Relaxed structures: Pm-3m NbRh3(110) on R-3m SnSb2Te4(0001)

4 cells of NbRh3(110) on 5 of SnSb2Te4(0001), with [001] along [10-10]; the film is strained by −0.8% and −2.8% in the plane and +1.7% along its normal. The learned potential PET-MAD placed the film on the substrate, for up to three pairs of terminations. DFT then relaxed up to 6 Å on each side of the interface, with the rest of the substrate held and the rest of the film rigid, and the same atoms of each slab alone.

The interface (20 Nb, 60 Rh, 20 Sb, 10 Sn and 40 Te atoms), relaxed in r2SCAN+rVV10:
150
Lattice="0 7.5049 0 -10.8323 -3.7524 0 0 0 53.76" pbc="T T F"
Te -8.664 -2.498 6.92
Te -10.831 1.255 6.92
Te -6.498 1.255 6.92
Te -2.165 1.255 6.92
Te -4.331 5.007 6.92
Sb -10.828 -3.746 8.585
Sb -8.662 0.007 8.585
Sb -4.329 0.007 8.585
Sb -6.495 3.759 8.585
Sb -2.162 3.759 8.585
Te -6.501 -1.249 10.569
Te -8.668 2.504 10.569
Te -4.335 2.504 10.569
Te -0.002 2.504 10.569
Te -2.168 6.256 10.569
Sn -8.666 -2.502 12.442
Sn -6.499 1.251 12.442
Sn -2.167 1.251 12.442
Sn -4.333 5.003 12.442
Sn 0 5.003 12.442
Te -8.666 0 14.322
Te -4.333 0 14.322
Te 0 0 14.322
Te -6.499 3.752 14.322
Te -2.167 3.752 14.322
Sb -6.499 -1.251 16.297
Sb -8.666 2.502 16.297
Sb -4.333 2.502 16.297
Sb 0 2.502 16.297
Sb -2.167 6.254 16.297
Te -8.666 -2.502 17.955
Te -6.499 1.251 17.955
Te -2.167 1.251 17.955
Te -4.333 5.003 17.955
Te 0 5.003 17.955
Te -8.666 0 21.032
Te -4.333 0 21.032
Te 0 0 21.032
Te -6.499 3.752 21.032
Te -2.167 3.752 21.032
Sb -6.499 -1.251 22.689
Sb -8.666 2.502 22.689
Sb -4.333 2.502 22.689
Sb 0 2.502 22.689
Sb -2.167 6.254 22.689
Te -8.666 -2.502 24.664
Te -6.499 1.251 24.664
Te -2.167 1.251 24.664
Te -4.333 5.003 24.664
Te 0 5.003 24.664
Sn -8.666 0 26.545
Sn -4.333 0 26.545
Sn 0 0 26.545
Sn -6.499 3.752 26.545
Sn -2.167 3.752 26.545
Te -10.778 -1.187 28.268
Te -8.715 2.537 28.26
Te -4.353 2.545 28.316
Te -6.531 -1.294 28.397
Te -2.118 6.244 28.382
Sb -1.44 0.896 30.131
Sb -7.002 0.956 30.066
Sb -9.659 0.428 31.267
Sb -9.559 4.175 31.261
Te -4.237 0.418 31.388
Sb -3.694 4.172 31.369
Te -7.029 -1.443 32.944
Te -1.566 6.052 32.94
Te -7.027 2.349 33.012
Te -1.564 2.349 33.027
Rh -4.388 -1.481 33.197
Rh -9.759 -1.429 33.185
Rh -9.763 2.326 33.186
Rh -4.354 2.341 33.196
Rh -5.975 0.442 34.492
Rh -0.542 0.438 34.513
Rh -5.966 4.204 34.532
Rh -0.534 4.214 34.536
Nb -8.665 0.445 34.711
Nb -3.27 0.429 34.697
Nb -8.675 4.21 34.737
Nb -3.244 4.215 34.748
Rh -10.01 -1.417 35.935
Rh -4.601 -1.42 35.934
Rh -10.006 2.326 35.938
Rh -4.594 2.321 35.922
Rh -7.286 -1.424 36.003
Rh -7.285 2.326 35.999
Rh -1.877 2.322 35.992
Rh -1.871 6.087 35.998
Rh -8.672 0.453 37.349
Rh -3.256 0.454 37.337
Nb -5.958 0.454 37.394
Nb -0.541 0.453 37.39
Rh -8.673 4.203 37.353
Nb -5.96 4.201 37.395
Rh -3.267 4.2 37.354
Nb -0.545 4.201 37.393
Rh -7.322 -1.419 38.743
Rh -10.03 2.325 38.749
Rh -7.322 2.333 38.744
Rh -1.908 2.33 38.744
Rh -1.908 6.088 38.743
Rh -10.029 -1.429 38.751
Rh -4.611 -1.424 38.752
Rh -4.613 2.321 38.754
Nb -8.681 0.453 40.141
Rh -5.973 0.453 40.141
Nb -3.264 0.453 40.141
Rh -0.556 0.453 40.141
Nb -8.681 4.205 40.141
Rh -5.973 4.205 40.141
Nb -3.264 4.205 40.141
Rh -0.556 4.205 40.141
Rh -10.035 -1.424 41.512
Rh -7.332 -1.424 41.501
Rh -4.619 -1.424 41.512
Rh -10.035 2.328 41.512
Rh -7.332 2.329 41.501
Rh -4.619 2.328 41.512
Rh -1.916 2.329 41.501
Rh -1.916 6.081 41.501
Rh -8.677 0.452 42.89
Nb -5.972 0.453 42.912
Rh -3.261 0.452 42.89
Nb -0.556 0.453 42.912
Rh -8.677 4.205 42.89
Nb -5.972 4.205 42.912
Rh -3.261 4.205 42.89
Nb -0.556 4.205 42.912
Rh -7.298 -1.425 44.239
Rh -7.298 2.328 44.239
Rh -1.882 2.328 44.239
Rh -1.882 6.08 44.239
Rh -10.021 -1.425 44.267
Rh -4.605 -1.425 44.267
Rh -10.021 2.327 44.267
Rh -4.605 2.327 44.267
Nb -8.597 0.453 45.636
Rh -5.975 0.451 45.608
Nb -3.18 0.453 45.636
Rh -0.559 0.451 45.608
Nb -8.597 4.205 45.636
Rh -5.975 4.204 45.608
Nb -3.18 4.205 45.636
Rh -0.559 4.204 45.608
Rh -9.725 -1.421 46.866
Rh -4.309 -1.421 46.866
Rh -9.725 2.332 46.866
Rh -4.309 2.332 46.866

The strained slab of Pm-3m NbRh3(110) alone (20 Nb and 60 Rh atoms), relaxed in r2SCAN+rVV10:
80
Lattice="0 7.5049 0 -10.8323 -3.7524 0 0 0 26.88" pbc="T T F"
Rh -9.743 -1.404 6.702
Rh -4.326 -1.404 6.702
Rh -9.743 2.349 6.702
Rh -4.326 2.349 6.702
Nb -8.57 0.468 7.938
Nb -3.153 0.468 7.938
Nb -8.57 4.221 7.938
Nb -3.153 4.221 7.938
Rh -5.963 0.48 7.962
Rh -0.547 0.48 7.962
Rh -5.963 4.233 7.962
Rh -0.547 4.233 7.962
Rh -10.013 -1.395 9.305
Rh -7.281 -1.4 9.325
Rh -4.597 -1.395 9.305
Rh -10.013 2.357 9.305
Rh -7.281 2.353 9.325
Rh -4.597 2.357 9.305
Rh -1.865 2.353 9.325
Rh -1.865 6.105 9.325
Rh -8.653 0.475 10.673
Nb -5.951 0.476 10.665
Rh -3.237 0.475 10.673
Nb -0.535 0.476 10.665
Rh -8.653 4.228 10.673
Nb -5.951 4.229 10.665
Rh -3.237 4.228 10.673
Nb -0.535 4.229 10.665
Rh -10.024 -1.4 12.073
Rh -7.324 -1.402 12.075
Rh -4.607 -1.4 12.073
Rh -10.024 2.353 12.073
Rh -7.324 2.351 12.075
Rh -4.607 2.353 12.073
Rh -1.908 2.351 12.075
Rh -1.908 6.103 12.075
Nb -8.671 0.475 13.443
Rh -5.963 0.475 13.443
Nb -3.255 0.475 13.443
Rh -0.546 0.475 13.443
Nb -8.671 4.228 13.443
Rh -5.963 4.228 13.443
Nb -3.255 4.228 13.443
Rh -0.546 4.228 13.443
Rh -10.025 -1.402 14.814
Rh -7.322 -1.401 14.803
Rh -4.609 -1.401 14.814
Rh -10.025 2.351 14.814
Rh -7.322 2.351 14.803
Rh -4.609 2.351 14.814
Rh -1.906 2.351 14.803
Rh -1.906 6.104 14.803
Rh -8.667 0.475 16.193
Nb -5.962 0.476 16.214
Rh -3.251 0.475 16.193
Nb -0.546 0.476 16.214
Rh -8.667 4.227 16.193
Nb -5.962 4.228 16.214
Rh -3.251 4.227 16.193
Nb -0.546 4.228 16.214
Rh -7.288 -1.402 17.541
Rh -7.288 2.35 17.541
Rh -1.872 2.35 17.541
Rh -1.872 6.103 17.541
Rh -10.011 -1.403 17.569
Rh -4.595 -1.403 17.569
Rh -10.011 2.35 17.569
Rh -4.595 2.35 17.569
Nb -8.587 0.476 18.939
Rh -5.965 0.474 18.91
Nb -3.17 0.476 18.939
Rh -0.549 0.474 18.91
Nb -8.587 4.228 18.939
Rh -5.965 4.226 18.91
Nb -3.17 4.228 18.939
Rh -0.549 4.226 18.91
Rh -9.715 -1.398 20.168
Rh -4.299 -1.398 20.168
Rh -9.715 2.354 20.168
Rh -4.299 2.354 20.168

The interface (20 Nb, 60 Rh, 20 Sb, 10 Sn and 40 Te atoms), relaxed in r2SCAN+rVV10:
150
Lattice="0 7.5049 0 -10.8323 -3.7524 0 0 0 53.76" pbc="T T F"
Te -8.664 -2.498 7.159
Te -10.831 1.255 7.159
Te -6.498 1.255 7.159
Te -2.165 1.255 7.159
Te -4.331 5.007 7.159
Sb -10.828 -3.746 8.824
Sb -8.662 0.007 8.824
Sb -4.329 0.007 8.824
Sb -6.495 3.759 8.824
Sb -2.162 3.759 8.824
Te -6.501 -1.249 10.807
Te -8.668 2.504 10.807
Te -4.335 2.504 10.807
Te -0.002 2.504 10.807
Te -2.168 6.256 10.807
Sn -8.666 -2.502 12.68
Sn -6.499 1.251 12.68
Sn -2.167 1.251 12.68
Sn -4.333 5.003 12.68
Sn 0 5.003 12.68
Te -8.666 0 14.561
Te -4.333 0 14.561
Te 0 0 14.561
Te -6.499 3.752 14.561
Te -2.167 3.752 14.561
Sb -6.499 -1.251 16.536
Sb -8.666 2.502 16.536
Sb -4.333 2.502 16.536
Sb 0 2.502 16.536
Sb -2.167 6.254 16.536
Te -8.666 -2.502 18.194
Te -6.499 1.251 18.194
Te -2.167 1.251 18.194
Te -4.333 5.003 18.194
Te 0 5.003 18.194
Te -8.666 0 21.27
Te -4.333 0 21.27
Te 0 0 21.27
Te -6.499 3.752 21.27
Te -2.167 3.752 21.27
Sb -6.499 -1.251 22.928
Sb -8.666 2.502 22.928
Sb -4.333 2.502 22.928
Sb 0 2.502 22.928
Sb -2.167 6.254 22.928
Te -8.666 -2.502 24.903
Te -6.499 1.251 24.903
Te -2.167 1.251 24.903
Te -4.333 5.003 24.903
Te 0 5.003 24.903
Sn -8.666 0 26.783
Sn -4.333 0 26.783
Sn 0 0 26.783
Sn -6.499 3.752 26.783
Sn -2.167 3.752 26.783
Te -10.827 -1.145 28.514
Te -8.683 2.615 28.534
Te -6.52 -1.227 28.71
Te -4.333 2.641 28.682
Te -2.16 6.27 28.698
Sb -2.037 1.247 30.033
Sb -6.651 1.261 30.041
Sb -9.763 -1.996 32.091
Sb -9.767 1.011 32.078
Sb -4.328 5.447 32.138
Te -4.329 0.935 32.164
Te -7.113 -0.511 33.018
Te -7.071 3.294 32.968
Te -1.748 3.304 32.989
Te -1.42 7.01 33.009
Rh -8.422 -2.351 34.391
Rh -8.427 1.395 34.365
Rh -5.682 1.412 34.397
Rh -2.994 1.372 34.4
Rh -0.256 1.46 34.374
Rh -0.255 5.113 34.385
Rh -5.673 5.169 34.379
Rh -2.995 5.212 34.384
Rh -9.74 -0.467 35.789
Rh -4.352 -0.462 35.801
Rh -9.767 3.284 35.761
Nb -7.048 3.281 35.846
Rh -4.329 3.298 35.779
Nb -7.046 -0.458 35.859
Nb -1.632 -0.455 35.862
Nb -1.63 3.285 35.856
Rh -8.4 -2.344 37.162
Rh -8.402 1.424 37.161
Rh -5.695 1.421 37.157
Rh -2.983 1.421 37.158
Rh -0.275 1.415 37.163
Rh -5.697 5.16 37.161
Rh -2.982 5.172 37.16
Rh -0.278 5.164 37.162
Nb -9.755 -0.46 38.501
Rh -7.05 -0.459 38.55
Nb -4.341 -0.462 38.502
Nb -9.757 3.292 38.498
Nb -4.338 3.298 38.502
Rh -1.633 -0.459 38.554
Rh -7.049 3.294 38.559
Rh -1.628 3.294 38.554
Rh -8.402 -2.335 39.919
Rh -8.402 1.418 39.919
Rh -5.694 1.418 39.919
Rh -2.986 1.418 39.919
Rh -0.278 1.418 39.919
Rh -5.694 5.17 39.919
Rh -2.986 5.17 39.919
Rh -0.278 5.17 39.919
Rh -9.756 -0.459 41.306
Nb -7.048 -0.459 41.306
Rh -4.34 -0.459 41.306
Nb -1.632 -0.459 41.306
Rh -9.756 3.294 41.306
Nb -7.048 3.294 41.306
Rh -4.34 3.294 41.306
Nb -1.632 3.294 41.306
Rh -8.402 -2.336 42.689
Rh -8.402 1.416 42.689
Rh -5.695 1.417 42.688
Rh -2.986 1.416 42.689
Rh -0.279 1.417 42.688
Rh -5.695 5.17 42.688
Rh -2.986 5.169 42.689
Rh -0.279 5.17 42.688
Nb -9.756 -0.459 44.07
Rh -7.048 -0.459 44.095
Nb -4.34 -0.459 44.07
Rh -1.631 -0.459 44.095
Nb -9.756 3.294 44.07
Rh -7.048 3.293 44.095
Nb -4.34 3.294 44.07
Rh -1.631 3.293 44.095
Rh -8.389 -2.336 45.511
Rh -8.389 1.417 45.511
Rh -5.707 1.415 45.508
Rh -2.972 1.417 45.511
Rh -0.291 1.415 45.508
Rh -5.707 5.167 45.508
Rh -2.972 5.169 45.511
Rh -0.291 5.168 45.508
Rh -9.758 -0.461 46.741
Nb -7.046 -0.46 46.663
Rh -4.341 -0.461 46.741
Nb -1.63 -0.46 46.663
Rh -9.758 3.292 46.741
Nb -7.046 3.293 46.663
Rh -4.341 3.292 46.741
Nb -1.63 3.293 46.663

The strained slab of Pm-3m NbRh3(110) alone (20 Nb and 60 Rh atoms), relaxed in r2SCAN+rVV10:
80
Lattice="0 7.5049 0 -10.8323 -3.7524 0 0 0 25.6" pbc="T T F"
Rh -8.402 -2.094 6.686
Rh -8.402 1.658 6.686
Rh -5.732 1.662 6.686
Rh -2.986 1.658 6.686
Rh -0.316 1.661 6.686
Rh -5.732 5.414 6.686
Rh -2.986 5.41 6.686
Rh -0.316 5.414 6.685
Nb -7.067 -0.217 7.89
Nb -1.651 -0.217 7.89
Nb -7.067 3.536 7.89
Nb -1.651 3.536 7.89
Rh -9.775 -0.216 8.013
Rh -4.359 -0.216 8.013
Rh -9.775 3.536 8.013
Rh -4.359 3.536 8.013
Rh -8.422 -2.089 9.361
Rh -8.422 1.664 9.361
Rh -5.712 1.656 9.361
Rh -3.006 1.664 9.361
Rh -0.295 1.656 9.361
Rh -5.712 5.409 9.361
Rh -3.006 5.416 9.361
Rh -0.295 5.409 9.361
Nb -9.775 -0.216 10.702
Rh -7.067 -0.216 10.714
Nb -4.359 -0.216 10.702
Rh -1.651 -0.216 10.714
Nb -9.775 3.536 10.702
Rh -7.067 3.536 10.714
Nb -4.359 3.536 10.702
Rh -1.651 3.536 10.714
Rh -8.421 -2.092 12.086
Rh -8.421 1.66 12.086
Rh -5.713 1.66 12.086
Rh -3.005 1.66 12.086
Rh -0.297 1.66 12.086
Rh -5.713 5.412 12.086
Rh -3.005 5.412 12.086
Rh -0.297 5.412 12.086
Rh -9.775 -0.216 13.473
Nb -7.067 -0.216 13.473
Rh -4.359 -0.216 13.473
Nb -1.651 -0.216 13.473
Rh -9.775 3.536 13.473
Nb -7.067 3.536 13.473
Rh -4.359 3.536 13.473
Nb -1.651 3.536 13.473
Rh -8.421 -2.094 14.856
Rh -8.421 1.659 14.856
Rh -5.714 1.66 14.856
Rh -3.005 1.659 14.856
Rh -0.297 1.66 14.856
Rh -5.714 5.412 14.856
Rh -3.005 5.411 14.856
Rh -0.297 5.412 14.856
Nb -9.775 -0.216 16.237
Nb -4.359 -0.216 16.237
Nb -9.775 3.536 16.237
Nb -4.359 3.536 16.237
Rh -7.067 -0.217 16.262
Rh -1.65 -0.217 16.262
Rh -7.067 3.536 16.262
Rh -1.65 3.536 16.262
Rh -8.407 -2.093 17.678
Rh -8.407 1.659 17.678
Rh -5.726 1.657 17.676
Rh -2.991 1.659 17.678
Rh -0.31 1.657 17.676
Rh -5.726 5.41 17.676
Rh -2.991 5.411 17.678
Rh -0.31 5.41 17.676
Nb -7.065 -0.217 18.831
Nb -1.649 -0.217 18.831
Nb -7.065 3.535 18.831
Nb -1.649 3.535 18.831
Rh -9.777 -0.218 18.909
Rh -4.36 -0.218 18.909
Rh -9.777 3.534 18.909
Rh -4.36 3.534 18.909

The interface (20 Nb, 60 Rh, 20 Sb, 10 Sn and 40 Te atoms), relaxed in r2SCAN+rVV10:
150
Lattice="0 7.5049 0 -10.8323 -3.7524 0 0 0 53.76" pbc="T T F"
Te -8.664 -2.498 7.145
Te -10.831 1.255 7.145
Te -6.498 1.255 7.145
Te -2.165 1.255 7.145
Te -4.331 5.007 7.145
Sb -10.828 -3.746 8.81
Sb -8.662 0.007 8.81
Sb -4.329 0.007 8.81
Sb -6.495 3.759 8.81
Sb -2.162 3.759 8.81
Te -6.501 -1.249 10.794
Te -8.668 2.504 10.794
Te -4.335 2.504 10.794
Te -0.002 2.504 10.794
Te -2.168 6.256 10.794
Sn -8.666 -2.502 12.667
Sn -6.499 1.251 12.667
Sn -2.167 1.251 12.667
Sn -4.333 5.003 12.667
Sn 0 5.003 12.667
Te -8.666 0 14.547
Te -4.333 0 14.547
Te 0 0 14.547
Te -6.499 3.752 14.547
Te -2.167 3.752 14.547
Sb -6.499 -1.251 16.523
Sb -8.666 2.502 16.523
Sb -4.333 2.502 16.523
Sb 0 2.502 16.523
Sb -2.167 6.254 16.523
Te -8.666 -2.502 18.18
Te -6.499 1.251 18.18
Te -2.167 1.251 18.18
Te -4.333 5.003 18.18
Te 0 5.003 18.18
Te -8.666 0 21.257
Te -4.333 0 21.257
Te 0 0 21.257
Te -6.499 3.752 21.257
Te -2.167 3.752 21.257
Sb -6.499 -1.251 22.914
Sb -8.666 2.502 22.914
Sb -4.333 2.502 22.914
Sb 0 2.502 22.914
Sb -2.167 6.254 22.914
Te -8.666 -2.502 24.889
Te -6.499 1.251 24.889
Te -2.167 1.251 24.889
Te -4.333 5.003 24.889
Te 0 5.003 24.889
Sn -8.666 0 26.77
Sn -4.333 0 26.77
Sn 0 0 26.77
Sn -6.499 3.752 26.77
Sn -2.167 3.752 26.77
Te -4.34 2.482 28.505
Te -6.514 -1.262 28.558
Te -0.054 2.553 28.633
Te -8.595 2.506 28.696
Te -2.275 6.285 28.708
Sb -8.684 -2.544 30.257
Sb -2.359 1.186 30.352
Sb -0.058 5.038 30.369
Te -0.052 0.046 32.03
Sb -4.713 3.686 32.133
Te -1.778 3.709 32.7
Te -9.371 -0.065 32.75
Sb -6.444 -0.048 32.827
Te -7.502 3.696 32.761
Te -3.446 -0.066 33.001
Rh -8.047 1.761 34.324
Rh -8.023 -1.91 34.372
Rh -2.562 1.866 34.436
Nb -5.228 2.017 34.44
Nb -5.238 5.344 34.414
Rh -2.546 5.51 34.423
Nb -10.726 -1.969 34.485
Nb -10.721 1.86 34.526
Rh -6.584 -0.065 35.686
Rh -9.359 3.688 35.749
Rh -9.34 -0.07 35.824
Rh -3.919 -0.08 35.799
Rh -1.224 -0.06 35.756
Rh -6.693 3.678 35.803
Rh -1.204 3.682 35.845
Rh -3.903 3.693 35.863
Rh -10.699 -1.956 37.179
Nb -7.992 -1.916 37.205
Rh -10.702 1.826 37.179
Nb -7.991 1.781 37.185
Rh -5.298 1.799 37.164
Nb -2.582 1.791 37.224
Rh -5.308 5.577 37.159
Nb -2.585 5.585 37.226
Rh -6.654 -0.063 38.545
Rh -9.365 -0.063 38.567
Rh -3.954 -0.065 38.57
Rh -1.223 -0.065 38.579
Rh -9.353 3.686 38.567
Rh -6.657 3.687 38.556
Rh -3.946 3.689 38.569
Rh -1.223 3.688 38.575
Nb -10.71 -1.942 39.949
Rh -8.002 -1.942 39.949
Nb -10.71 1.811 39.949
Rh -8.002 1.811 39.949
Nb -5.294 1.811 39.949
Rh -2.586 1.811 39.949
Nb -5.294 5.563 39.949
Rh -2.586 5.563 39.949
Rh -9.356 -0.065 41.336
Rh -6.648 -0.065 41.336
Rh -3.94 -0.065 41.336
Rh -1.232 -0.065 41.336
Rh -9.356 3.687 41.336
Rh -6.648 3.687 41.336
Rh -3.94 3.687 41.336
Rh -1.232 3.687 41.336
Rh -10.71 -1.941 42.687
Nb -8.003 -1.941 42.724
Rh -10.71 1.811 42.687
Nb -8.003 1.811 42.724
Rh -5.294 1.811 42.687
Nb -2.587 1.811 42.724
Rh -5.294 5.563 42.687
Nb -2.587 5.564 42.724
Rh -9.358 -0.065 44.067
Rh -6.644 -0.066 44.067
Rh -3.942 -0.065 44.067
Rh -1.228 -0.066 44.067
Rh -9.358 3.687 44.067
Rh -6.644 3.687 44.067
Rh -3.942 3.687 44.067
Rh -1.228 3.687 44.067
Rh -8.001 -1.943 45.401
Rh -8.001 1.81 45.401
Rh -2.585 1.81 45.401
Rh -2.585 5.562 45.401
Nb -10.71 -1.943 45.521
Nb -10.71 1.81 45.521
Nb -5.294 1.81 45.521
Nb -5.294 5.562 45.521
Rh -9.367 -0.069 46.73
Rh -6.629 -0.066 46.73
Rh -3.951 -0.069 46.73
Rh -1.213 -0.066 46.73
Rh -9.367 3.684 46.73
Rh -6.629 3.687 46.73
Rh -3.951 3.684 46.73
Rh -1.213 3.687 46.73

The strained slab of Pm-3m NbRh3(110) alone (20 Nb and 60 Rh atoms), relaxed in r2SCAN+rVV10:
80
Lattice="0 7.5049 0 -10.8323 -3.7524 0 0 0 25.6" pbc="T T F"
Rh -8.079 -1.901 6.67
Rh -8.079 1.851 6.67
Rh -2.663 1.851 6.67
Rh -2.663 5.604 6.67
Nb -10.787 -1.901 6.787
Nb -10.787 1.851 6.787
Nb -5.371 1.851 6.787
Nb -5.371 5.604 6.787
Rh -9.438 -0.027 7.889
Rh -6.72 -0.023 7.889
Rh -4.022 -0.027 7.889
Rh -1.304 -0.023 7.889
Rh -9.438 3.726 7.889
Rh -6.72 3.729 7.889
Rh -4.022 3.726 7.889
Rh -1.304 3.729 7.889
Rh -10.787 -1.901 9.329
Rh -10.787 1.851 9.329
Rh -5.371 1.851 9.329
Rh -5.371 5.604 9.329
Nb -8.079 -1.901 9.366
Nb -8.079 1.851 9.366
Nb -2.663 1.851 9.366
Nb -2.663 5.604 9.366
Rh -9.441 -0.027 10.745
Rh -6.718 -0.023 10.745
Rh -4.024 -0.027 10.745
Rh -1.301 -0.023 10.745
Rh -9.441 3.725 10.745
Rh -6.718 3.73 10.745
Rh -4.024 3.725 10.745
Rh -1.301 3.73 10.745
Nb -10.787 -1.901 12.128
Rh -8.079 -1.901 12.128
Nb -10.787 1.851 12.128
Rh -8.079 1.851 12.128
Nb -5.371 1.851 12.128
Rh -2.663 1.851 12.128
Nb -5.371 5.604 12.128
Rh -2.663 5.604 12.128
Rh -9.433 -0.025 13.515
Rh -6.725 -0.025 13.515
Rh -4.017 -0.025 13.515
Rh -1.309 -0.025 13.515
Rh -9.433 3.727 13.515
Rh -6.725 3.727 13.515
Rh -4.017 3.727 13.515
Rh -1.309 3.727 13.515
Rh -10.787 -1.901 14.866
Nb -8.08 -1.901 14.903
Rh -10.787 1.852 14.866
Nb -8.08 1.852 14.903
Rh -5.371 1.852 14.866
Nb -2.664 1.852 14.903
Rh -5.371 5.604 14.866
Nb -2.664 5.604 14.903
Rh -9.435 -0.025 16.245
Rh -6.721 -0.025 16.245
Rh -4.019 -0.025 16.245
Rh -1.305 -0.025 16.245
Rh -9.435 3.728 16.245
Rh -6.721 3.727 16.245
Rh -4.019 3.728 16.245
Rh -1.305 3.727 16.245
Rh -8.078 -1.902 17.58
Rh -8.078 1.85 17.58
Rh -2.662 1.85 17.58
Rh -2.662 5.603 17.58
Nb -10.787 -1.902 17.7
Nb -10.787 1.85 17.7
Nb -5.371 1.85 17.7
Nb -5.371 5.603 17.7
Rh -9.444 -0.028 18.909
Rh -6.706 -0.025 18.908
Rh -4.028 -0.028 18.909
Rh -1.29 -0.025 18.908
Rh -9.444 3.724 18.909
Rh -6.706 3.727 18.908
Rh -4.028 3.724 18.909
Rh -1.29 3.727 18.908
